Relaxed structures from a DFT study of Al on Ga's site next to interstitial F in GaN (P63mc)

They can include metastable forms, forms that only their symmetry keeps from distorting, and reference structures, such as a clean host or a free molecule. Many lattices were held, and may come from another functional. Learned potentials proposed many of the starting structures, and made any amorphous part.

A supercell with the defect (1 Al, 1 F, 35 Ga and 36 N atoms, charge +1), relaxed in r2SCAN:
73
Lattice="-7.9599 2.7574 5.1846 7.9599 -2.7574 5.1846 4.7759 8.2721 5.1846" pbc="T T T"
N 0.013 1.841 1.945
Ga -1.571 0.919 2.593
Ga 1.586 1.045 2.7
N 6.385 -1.843 4.535
N -1.597 0.922 4.541
N 4.784 0.923 4.527
N -0.003 3.684 4.529
N 3.194 3.683 4.535
N 1.591 0.937 4.633
N -3.192 3.668 4.552
Ga 4.831 -0.896 5.195
Ga -3.215 1.822 5.164
Ga 6.374 1.844 5.177
Ga -0.032 1.862 5.188
Ga 3.22 1.857 5.187
Ga -1.599 4.591 5.177
Ga 1.595 4.587 5.175
Ga 4.782 4.62 5.168
Ga 3.2 7.349 5.167
N 4.83 -0.897 7.121
N -3.213 1.823 7.138
N -0.031 1.865 7.123
N 3.217 1.854 7.123
N 6.364 1.852 7.128
N -4.793 4.581 7.129
N -1.605 4.594 7.129
N 1.593 4.584 7.129
N 4.774 4.618 7.129
N 7.953 4.626 7.137
N -0.002 7.299 7.119
N 3.182 7.35 7.13
Ga 0.095 9.138 7.648
Ga 1.59 1.016 7.694
N 6.344 7.367 7.684
Ga -1.592 0.926 7.771
Ga 4.789 0.926 7.787
Ga 7.95 0.937 7.762
Ga -3.189 3.671 7.763
Ga -0.011 3.695 7.778
Ga 3.185 3.679 7.772
Ga 6.365 3.687 7.763
Ga 9.537 3.666 7.767
Ga -4.783 6.429 7.77
Ga -1.598 6.423 7.785
Ga 1.587 6.414 7.775
Ga 4.664 6.381 7.876
Ga 8.074 6.367 7.959
N 1.589 0.923 9.645
N 0.04 9.166 9.567
Al -1.579 10.104 9.65
N 0 3.673 9.728
N 3.18 3.664 9.722
N 6.366 3.672 9.712
N 9.566 3.668 9.717
N -1.591 6.444 9.735
N 1.584 6.431 9.724
N -3.188 9.195 9.652
N 4.764 6.428 9.811
N 7.994 6.416 9.873
Ga -0.003 7.381 10.347
Ga 0.019 1.827 10.352
Ga 3.165 1.818 10.353
Ga 7.968 4.538 10.378
Ga 1.59 4.593 10.36
Ga 4.773 4.558 10.37
Ga 3.152 7.366 10.372
Ga 6.37 7.352 10.435
F -1.215 9.923 11.402
N 1.591 4.594 12.311
N 4.771 4.562 12.308
N 3.148 7.367 12.308
N 6.366 7.354 12.433
Ga 4.693 6.39 12.883

A supercell with the defect (1 Al, 1 F, 35 Ga and 36 N atoms, charge +1), relaxed in HSE06:
73
Lattice="-7.9599 2.7574 5.1846 7.9599 -2.7574 5.1846 4.7759 8.2721 5.1846" pbc="T T T"
N 0.017 1.838 1.947
Ga -1.569 0.918 2.593
Ga 1.589 1.042 2.706
N 6.385 -1.843 4.537
N -1.597 0.922 4.542
N 4.785 0.922 4.53
N -0.002 3.684 4.53
N 3.194 3.683 4.536
N 1.592 0.935 4.635
N -3.191 3.669 4.552
Ga 4.83 -0.898 5.196
Ga -3.214 1.824 5.163
Ga 6.374 1.844 5.177
Ga -0.031 1.862 5.188
Ga 3.22 1.857 5.187
Ga -1.598 4.591 5.177
Ga 1.596 4.587 5.175
Ga 4.782 4.62 5.167
Ga 3.2 7.348 5.167
N 4.831 -0.899 7.122
N -3.212 1.823 7.14
N -0.03 1.865 7.122
N 3.218 1.855 7.123
N 6.366 1.851 7.129
N -4.794 4.58 7.132
N -1.604 4.594 7.131
N 1.594 4.584 7.13
N 4.776 4.62 7.131
N 7.954 4.626 7.139
N 0.001 7.3 7.12
N 3.188 7.348 7.133
Ga 1.592 1.021 7.691
N 6.356 7.361 7.652
Ga 0.099 9.136 7.655
Ga -1.59 0.925 7.771
Ga 4.79 0.925 7.786
Ga 7.952 0.936 7.762
Ga -3.188 3.672 7.764
Ga -0.011 3.695 7.778
Ga 3.187 3.679 7.771
Ga 6.366 3.686 7.764
Ga 9.538 3.665 7.768
Ga -4.782 6.428 7.769
Ga -1.597 6.423 7.784
Ga 1.589 6.414 7.774
Ga 4.668 6.38 7.884
Ga 8.078 6.365 7.959
N 1.59 0.928 9.639
N -3.193 9.192 9.644
N 0.037 9.169 9.574
Al -1.583 10.105 9.626
N 0 3.673 9.729
N 3.18 3.665 9.722
N 6.367 3.672 9.714
N 9.565 3.668 9.719
N -1.591 6.444 9.735
N 1.585 6.432 9.725
N 4.765 6.428 9.815
N 7.992 6.417 9.87
Ga -0.003 7.381 10.346
Ga 0.02 1.827 10.351
Ga 3.166 1.819 10.352
Ga 7.968 4.539 10.379
Ga 1.591 4.593 10.36
Ga 4.773 4.557 10.37
Ga 3.151 7.366 10.372
Ga 6.37 7.352 10.437
F -1.274 9.946 11.408
N 1.592 4.594 12.313
N 4.771 4.56 12.307
N 3.148 7.367 12.308
N 6.367 7.354 12.439
Ga 4.689 6.386 12.879

A supercell with the defect (1 Al, 1 F, 35 Ga and 36 N atoms, charge +1), relaxed in PBEsol:
73
Lattice="-7.9599 2.7574 5.1846 7.9599 -2.7574 5.1846 4.7759 8.2721 5.1846" pbc="T T T"
N 0.013 1.842 1.946
Ga -1.57 0.92 2.594
Ga 1.587 1.039 2.697
N 6.385 -1.843 4.536
N -1.597 0.923 4.541
N 4.784 0.922 4.528
N -0.004 3.685 4.529
N 3.193 3.682 4.535
N 1.591 0.936 4.633
N -3.192 3.669 4.553
Ga 4.832 -0.896 5.196
Ga -3.213 1.822 5.166
Ga 6.372 1.846 5.179
Ga -0.032 1.862 5.186
Ga 3.219 1.857 5.185
Ga -1.599 4.591 5.179
Ga 1.595 4.586 5.176
Ga 4.78 4.619 5.17
Ga 3.196 7.349 5.169
N 4.831 -0.896 7.121
N -3.212 1.822 7.14
N -0.032 1.867 7.121
N 3.218 1.855 7.122
N 6.364 1.852 7.129
N -4.793 4.581 7.13
N -1.605 4.596 7.13
N 1.593 4.584 7.129
N 4.774 4.619 7.13
N 7.954 4.626 7.139
N -0.001 7.298 7.121
N 3.182 7.351 7.132
Ga 0.1 9.136 7.647
Ga 1.591 1.026 7.692
N 6.349 7.365 7.669
Ga -1.591 0.926 7.772
Ga 4.789 0.926 7.788
Ga 7.951 0.938 7.763
Ga -3.188 3.671 7.764
Ga -0.012 3.696 7.779
Ga 3.186 3.681 7.772
Ga 6.366 3.687 7.764
Ga 9.537 3.665 7.769
Ga -4.784 6.428 7.77
Ga -1.599 6.424 7.787
Ga 1.588 6.413 7.776
Ga 4.67 6.385 7.875
Ga 8.075 6.367 7.966
N 1.588 0.936 9.643
N -3.2 9.191 9.649
N 0.047 9.163 9.568
Al -1.585 10.107 9.62
N -0.001 3.676 9.729
N 3.18 3.665 9.722
N 6.366 3.671 9.712
N 9.564 3.667 9.718
N -1.592 6.446 9.736
N 1.584 6.43 9.725
N 4.764 6.429 9.812
N 7.994 6.415 9.879
Ga -0.002 7.379 10.35
Ga 0.017 1.83 10.353
Ga 3.166 1.82 10.354
Ga 7.967 4.535 10.38
Ga 1.591 4.592 10.361
Ga 4.773 4.557 10.369
Ga 3.151 7.366 10.371
Ga 6.369 7.352 10.435
F -1.203 9.907 11.393
N 1.591 4.594 12.312
N 4.77 4.56 12.306
N 3.146 7.368 12.307
N 6.365 7.355 12.444
Ga 4.684 6.385 12.881

A supercell with the defect (1 Al, 1 F, 35 Ga and 36 N atoms, charge +1), relaxed in RPBE:
73
Lattice="-7.9599 2.7574 5.1846 7.9599 -2.7574 5.1846 4.7759 8.2721 5.1846" pbc="T T T"
N 0.014 1.841 1.944
Ga -1.569 0.919 2.594
Ga 1.587 1.043 2.701
N 6.386 -1.843 4.535
N -1.598 0.923 4.541
N 4.785 0.923 4.525
N -0.003 3.685 4.527
N 3.195 3.684 4.535
N 1.591 0.937 4.64
N -3.192 3.668 4.555
Ga 4.834 -0.894 5.195
Ga -3.217 1.821 5.166
Ga 6.373 1.845 5.178
Ga -0.034 1.864 5.186
Ga 3.222 1.858 5.185
Ga -1.599 4.591 5.178
Ga 1.596 4.586 5.175
Ga 4.782 4.623 5.169
Ga 3.201 7.349 5.168
N 4.834 -0.894 7.121
N -3.214 1.822 7.139
N -0.034 1.868 7.121
N 3.221 1.855 7.122
N 6.364 1.852 7.128
N -4.793 4.58 7.129
N -1.605 4.596 7.13
N 1.593 4.582 7.128
N 4.775 4.62 7.129
N 7.953 4.627 7.137
N -0.002 7.294 7.12
N 3.181 7.351 7.13
Ga 0.103 9.135 7.64
Ga 1.59 1.028 7.69
N 6.344 7.367 7.687
Ga -1.592 0.926 7.772
Ga 4.79 0.926 7.791
Ga 7.95 0.937 7.761
Ga -3.188 3.671 7.761
Ga -0.012 3.697 7.78
Ga 3.187 3.68 7.772
Ga 6.366 3.687 7.761
Ga 9.535 3.665 7.768
Ga -4.784 6.427 7.77
Ga -1.599 6.423 7.789
Ga 1.589 6.413 7.775
Ga 4.665 6.383 7.877
Ga 8.075 6.367 7.968
N 1.588 0.927 9.644
N 0.042 9.165 9.564
Al -1.582 10.105 9.608
N -0.001 3.673 9.73
N 3.18 3.663 9.722
N 6.366 3.671 9.71
N 9.567 3.667 9.717
N -1.591 6.445 9.738
N 1.583 6.43 9.725
N -3.191 9.195 9.651
N 4.764 6.428 9.817
N 7.994 6.416 9.886
Ga -0.003 7.383 10.349
Ga 0.02 1.826 10.353
Ga 3.163 1.817 10.354
Ga 7.968 4.532 10.378
Ga 1.591 4.592 10.36
Ga 4.773 4.555 10.368
Ga 3.149 7.367 10.371
Ga 6.368 7.352 10.441
F -1.211 9.918 11.392
N 1.591 4.593 12.311
N 4.771 4.558 12.306
N 3.144 7.369 12.307
N 6.364 7.355 12.451
Ga 4.682 6.384 12.88
